Relaxed crystal structures

YCF7 (I4/mcm), relaxed in r2SCAN+rVV10:
{"group": "I4/mcm", "cell": {"a": 6.429, "c": 9.321}, "sites": [["Y", "4c", 0, 0, 0], ["C", "4b", 0, 0.5, 0.25], ["F", "4a", 0, 0, 0.25], ["F", "8h", 0.1957, 0.6957, 0], ["F", "16l", 0.1192, 0.6192, 0.3296]]}

YCF7 (P21), relaxed in r2SCAN+rVV10:
{"group": "P2_1", "cell": {"a": 6.15, "b": 4.39, "c": 17.442, "beta": 91.76}, "sites": [["Y", "2a", 0.1319, 0.059, 0.1006], ["Y", "2a", 0.6329, 0.4143, 0.0988], ["F", "2a", 0.2815, 0.5906, 0.1033], ["F", "2a", 0.7825, 0.8817, 0.1035], ["F", "2a", 0.9179, 0.3468, 0.022], ["F", "2a", 0.416, 0.1236, 0.0223], ["F", "2a", 0.925, 0.3541, 0.1724], ["F", "2a", 0.4316, 0.121, 0.1717], ["C", "2a", 0.2318, 0.7565, 0.3027], ["F", "2a", 0.3289, 0.9776, 0.3419], ["F", "2a", 0.0885, 0.8779, 0.252], ["F", "2a", 0.3764, 0.5957, 0.2661], ["F", "2a", 0.1258, 0.5785, 0.3498], ["C", "2a", 0.7434, 0.2521, 0.434], ["F", "2a", 0.8725, 0.4141, 0.4804], ["F", "2a", 0.619, 0.4388, 0.3924], ["F", "2a", 0.8613, 0.0838, 0.388], ["F", "2a", 0.6206, 0.0714, 0.4754]]}

YCF7 (P21), relaxed in r2SCAN+rVV10:
{"group": "P2_1", "cell": {"a": 6.284, "b": 4.351, "c": 33.059, "beta": 91.43}, "sites": [["Y", "2a", 0.8879, 0.548, 0.052], ["Y", "2a", 0.3872, 0.9226, 0.0519], ["Y", "2a", 0.1443, 0.0606, 0.1567], ["Y", "2a", 0.6448, 0.4091, 0.1558], ["F", "2a", 0.7355, 0.0726, 0.0517], ["F", "2a", 0.2359, 0.3983, 0.0516], ["F", "2a", 0.0844, 0.8681, 0.0133], ["F", "2a", 0.5849, 0.6032, 0.0133], ["F", "2a", 0.0977, 0.8608, 0.0916], ["F", "2a", 0.5977, 0.6085, 0.0914], ["F", "2a", 0.2927, 0.5852, 0.1577], ["F", "2a", 0.7943, 0.8834, 0.1575], ["F", "2a", 0.9327, 0.355, 0.1162], ["F", "2a", 0.431, 0.1134, 0.1162], ["F", "2a", 0.9341, 0.3557, 0.1942], ["F", "2a", 0.4417, 0.1155, 0.194], ["C", "2a", 0.2176, 0.7395, 0.2632], ["F", "2a", 0.3104, 0.9455, 0.287], ["F", "2a", 0.0913, 0.8851, 0.2361], ["F", "2a", 0.362, 0.5804, 0.2441], ["F", "2a", 0.0999, 0.5534, 0.2848], ["C", "2a", 0.7291, 0.2297, 0.3312], ["F", "2a", 0.856, 0.4003, 0.3546], ["F", "2a", 0.6047, 0.4114, 0.309], ["F", "2a", 0.8439, 0.056, 0.3072], ["F", "2a", 0.6119, 0.0511, 0.3542], ["C", "2a", 0.2367, 0.7278, 0.3988], ["F", "2a", 0.3613, 0.9048, 0.4218], ["F", "2a", 0.1117, 0.9029, 0.3758], ["F", "2a", 0.3538, 0.5514, 0.3755], ["F", "2a", 0.1202, 0.5519, 0.4223], ["C", "2a", 0.7454, 0.2285, 0.4663], ["F", "2a", 0.869, 0.4046, 0.4895], ["F", "2a", 0.6219, 0.4047, 0.443], ["F", "2a", 0.8635, 0.0523, 0.4431], ["F", "2a", 0.6272, 0.0525, 0.4894]]}

YCF7 (P21), relaxed in r2SCAN+rVV10:
{"group": "P2_1", "cell": {"a": 5.092, "b": 5.769, "c": 8.487, "beta": 108}, "sites": [["Y", "2a", 0.808, 0.123, 0.0003], ["F", "2a", 0.4317, 0.3137, -0.0197], ["F", "2a", 0.1252, 0.8959, 0.1613], ["F", "2a", -0.0535, 0.8907, 0.8375], ["C", "2a", 0.6871, 0.334, 0.3926], ["F", "2a", 0.9382, 0.3544, 0.4956], ["F", "2a", 0.6756, 0.1494, 0.2952], ["F", "2a", 0.624, 0.5238, 0.2985], ["F", "2a", 0.508, 0.307, 0.4741]]}

ArYF3 (P21), no spin, relaxed in r2SCAN+rVV10:
{"group": "P2_1", "cell": {"a": 4.297, "b": 6.055, "c": 7.379, "beta": 96.21}, "sites": [["Y", "2a", 0.8422, 0.123, 0.0119], ["F", "2a", 0.3652, 0.2659, 0.0058], ["F", "2a", 0.144, 0.8958, 0.1816], ["F", "2a", 0.0649, 0.9171, 0.8182], ["Ar", "2a", 0.6836, 0.0843, 0.4517]]}

YCF7 (P-3), relaxed in r2SCAN+rVV10:
{"group": "P-3", "cell": {"a": 14.567, "c": 4.353}, "sites": [["Y", "6g", 0.4182, 0.86, 0.0192], ["F", "6g", 0.4107, 0.8556, 0.5182], ["F", "6g", 0.2729, 0.5287, 0.0191], ["F", "6g", 0.4173, 0.0091, -0.0201], ["C", "6g", 0.1646, 0.3004, 0.3964], ["F", "6g", 0.2466, 0.3789, 0.5384], ["F", "6g", 0.1158, 0.2184, 0.5836], ["F", "6g", 0.1969, 0.2723, 0.15], ["F", "6g", 0.0971, 0.3326, 0.3146]]}

YCF7 (P21), relaxed in r2SCAN+rVV10:
{"group": "P2_1", "cell": {"a": 4.275, "b": 3.909, "c": 55.976, "beta": 90.18}, "sites": [["Y", "2a", 0.0268, 0.2495, 0.0304], ["Y", "2a", -0.0116, 0.7495, 0.0909], ["Y", "2a", 0.0463, 0.2495, 0.1517], ["Y", "2a", 0.0075, 0.75, 0.2122], ["F", "2a", 0.5226, 0.2495, 0.0254], ["F", "2a", 0.4927, 0.7495, 0.096], ["F", "2a", 0.5412, 0.2495, 0.146], ["F", "2a", 0.5109, 0.7469, 0.2191], ["F", "2a", 0.9405, 0.7495, 0.0118], ["F", "2a", 0.1632, 0.7495, 0.0526], ["F", "2a", 0.8516, 0.2495, 0.0686], ["F", "2a", 0.0719, 0.2495, 0.1094], ["F", "2a", 0.964, 0.7495, 0.1334], ["F", "2a", 0.188, 0.7494, 0.1745], ["F", "2a", 0.8597, 0.2492, 0.1891], ["F", "2a", 0.0548, 0.2504, 0.2307], ["C", "2a", 0.7346, 0.9438, 0.2774], ["F", "2a", 0.9253, 0.136, 0.2903], ["F", "2a", 0.5655, 0.749, 0.2918], ["F", "2a", 0.9059, 0.7426, 0.2633], ["F", "2a", 0.548, 0.1351, 0.2644], ["C", "2a", 0.2431, 0.4419, 0.341], ["F", "2a", 0.4232, 0.6365, 0.3546], ["F", "2a", 0.0642, 0.2476, 0.3547], ["F", "2a", 0.4221, 0.2473, 0.3273], ["F", "2a", 0.063, 0.636, 0.3273], ["C", "2a", 0.7458, 0.9421, 0.4046], ["F", "2a", 0.9259, 0.1366, 0.4183], ["F", "2a", 0.5669, 0.7477, 0.4183], ["F", "2a", 0.9248, 0.7477, 0.3909], ["F", "2a", 0.5658, 0.1365, 0.3909], ["C", "2a", 0.2486, 0.4422, 0.4682], ["F", "2a", 0.4287, 0.6366, 0.4819], ["F", "2a", 0.0696, 0.2478, 0.4819], ["F", "2a", 0.4276, 0.2478, 0.4545], ["F", "2a", 0.0685, 0.6366, 0.4545]]}

YF3 (P21/m), no spin, relaxed in r2SCAN+rVV10:
{"group": "P2_1/m", "cell": {"a": 4.312, "b": 3.925, "c": 6.777, "beta": 89.52}, "sites": [["Y", "2e", 0.0185, 0.25, 0.2503], ["F", "2e", 0.5154, 0.25, 0.2191], ["F", "2e", 0.9283, 0.75, 0.0949], ["F", "2e", 0.1458, 0.75, 0.4295]]}

YF3 (P63/m), no spin, relaxed in r2SCAN+rVV10:
{"group": "P6_3/m", "cell": {"a": 5.832, "c": 3.567}, "sites": [["Y", "2c", "1/3", "2/3", 0.25], ["F", "6h", 0.403, 0.0857, 0.25]]}

YCF7 (P21), relaxed in r2SCAN+rVV10:
{"group": "P2_1", "cell": {"a": 5.794, "b": 3.64, "c": 44.602, "beta": 91.18}, "sites": [["Y", "2a", 0.506, 0.75, 0.0375], ["Y", "2a", 0.012, 0.25, 0.075], ["Y", "2a", 0.0183, 0.75, 0.1499], ["Y", "2a", 0.5276, 0.251, 0.1881], ["F", "2a", 0.362, 0.25, 0.0096], ["F", "2a", 0.7615, 0.25, 0.0357], ["F", "2a", 0.3944, 0.25, 0.0672], ["F", "2a", 0.155, 0.75, 0.103], ["F", "2a", 0.7564, 0.75, 0.0767], ["F", "2a", 0.1235, 0.75, 0.0453], ["F", "2a", 0.8781, 0.2501, 0.122], ["F", "2a", 0.2755, 0.2497, 0.1489], ["F", "2a", 0.9055, 0.2503, 0.18], ["F", "2a", 0.6387, 0.7513, 0.2148], ["F", "2a", 0.2583, 0.7491, 0.1895], ["F", "2a", 0.6354, 0.7503, 0.1574], ["C", "2a", 0.2082, 0.4355, 0.2598], ["F", "2a", 0.3758, 0.6377, 0.2715], ["F", "2a", 0.0429, 0.6341, 0.2477], ["F", "2a", 0.2986, 0.2214, 0.2384], ["F", "2a", 0.1224, 0.2258, 0.2811], ["C", "2a", 0.7206, 0.9313, 0.328], ["F", "2a", 0.8898, 0.1365, 0.3393], ["F", "2a", 0.5515, 0.1367, 0.3167], ["F", "2a", 0.8039, 0.726, 0.3063], ["F", "2a", 0.6372, 0.726, 0.3497], ["C", "2a", 0.2324, 0.4313, 0.3968], ["F", "2a", 0.4013, 0.6364, 0.4081], ["F", "2a", 0.0635, 0.6365, 0.3854], ["F", "2a", 0.3162, 0.2259, 0.3751], ["F", "2a", 0.1486, 0.2259, 0.4185], ["C", "2a", 0.7441, 0.9312, 0.4656], ["F", "2a", 0.9131, 0.1364, 0.4769], ["F", "2a", 0.5752, 0.1364, 0.4543], ["F", "2a", 0.8279, 0.7258, 0.4439], ["F", "2a", 0.6604, 0.7258, 0.4873]]}

YCF7 (P21/c), relaxed in r2SCAN+rVV10:
{"group": "P2_1/c", "cell": {"a": 28.752, "b": 4.422, "c": 6.432, "beta": 95.46}, "sites": [["Y", "4e", 0.0591, 0.0641, 0.3934], ["Y", "4e", 0.178, 0.576, 0.2006], ["C", "4e", 0.3092, 0.5613, 0.2187], ["C", "4e", 0.4355, 0.0623, 0.3805], ["F", "4e", 0.0152, 0.1183, 0.6719], ["F", "4e", 0.0586, 0.59, 0.5489], ["F", "4e", 0.1045, 0.1267, 0.706], ["F", "4e", 0.1319, 0.6336, 0.8907], ["F", "4e", 0.1803, 0.1059, 0.0509], ["F", "4e", 0.2204, 0.6329, 0.9312], ["F", "4e", 0.273, 0.09, 0.784], ["F", "4e", 0.2967, 0.6569, 0.68], ["F", "4e", 0.3219, 0.0693, 0.5495], ["F", "4e", 0.345, 0.5535, 0.3639], ["F", "4e", 0.3991, 0.0611, 0.2383], ["F", "4e", 0.4231, 0.5707, 0.0502], ["F", "4e", 0.4486, 0.1562, 0.9233], ["F", "4e", 0.4712, 0.5842, 0.8122]]}
